Relaxed point defects in Hf2TaC2 (C2/c)

Each is one defect in a periodic cell, named by the atoms that it adds and removes. Nearby atoms may have rearranged, and its site needn't be the most stable one. Unless it was free, the lattice is the bulk crystal's, which may come from another functional.

One interstitial C atom (C29Hf28Ta14), relaxed in r2SCAN with the lattice free:
71
Lattice="-0.0048 -9.7928 -0.0158 0.6612 4.8797 -10.5149 8.0424 0.0463 26.3095" pbc="T T T"
C 1.133 0.807 -7.891
C 1.218 4.088 -7.887
C 0.375 -4.087 -5.279
Ta 1.283 -5.514 -3.965
Hf 1.254 -2.413 -3.931
Hf 1.287 0.761 -3.949
C 2.201 -4.08 -2.651
C 2.286 -0.801 -2.639
Ta 0.366 -4.169 -1.398
Hf 0.416 -7.352 -1.326
Hf 3.22 -2.464 -1.323
Hf 0.4 -0.78 -1.335
Ta 3.182 0.618 -1.315
Hf 3.169 4.178 -1.311
C 1.325 -5.676 -0.007
C 1.429 0.833 0.007
Hf 2.345 -7.294 1.308
Hf 2.318 -4.136 1.291
Ta 2.33 -0.592 1.311
C 3.328 -5.682 2.608
C 3.257 0.831 2.623
Ta 1.475 -9.163 3.919
Hf 1.486 -5.621 3.927
Ta 4.228 -4.269 3.939
Hf 1.476 -2.459 3.935
Hf 4.254 2.436 3.943
Hf 4.231 -0.717 3.952
C 2.467 -4.068 5.253
C 2.385 -0.783 5.263
C 5.245 0.83 5.261
C 5.163 4.115 5.271
Ta 3.398 -5.477 6.569
Hf 3.375 -2.39 6.582
Hf 3.399 0.763 6.572
C 4.297 -4.064 7.9
C 4.373 -0.784 7.902
Hf 5.307 -5.611 9.217
Hf 5.281 -2.452 9.201
Ta 5.3 0.639 9.213
C 3.523 -8.952 10.504
C 3.441 -5.674 10.52
C 6.3 -4.07 10.516
C 6.201 -0.786 10.518
Hf 4.405 -7.282 11.832
Hf 4.461 -4.131 11.836
Hf 7.209 -2.394 11.835
Ta 4.448 -0.571 11.84
Hf 7.23 0.827 11.859
Ta 7.264 4.216 11.922
C 5.425 -5.666 13.16
C 5.344 0.848 13.163
Ta 6.343 -4.232 14.473
Hf 6.343 -0.714 14.474
Hf 6.376 2.46 14.456
C 7.251 -5.659 15.788
C 7.331 0.85 15.796
Hf 5.478 -9.005 17.096
Ta 5.489 -5.463 17.104
Hf 8.264 -4.111 17.086
Hf 5.493 -2.374 17.105
Ta 8.265 -0.551 17.081
Hf 8.253 2.53 17.14
C 6.412 -4.041 18.411
C 6.497 -0.76 18.415
Hf 7.403 -5.588 19.732
Hf 7.419 -2.437 19.694
Ta 7.407 0.644 19.753
C 8.341 -0.757 21.038
C 7.469 -8.952 23.672
C 7.537 -5.628 23.661
C 7.506 -2.393 23.674
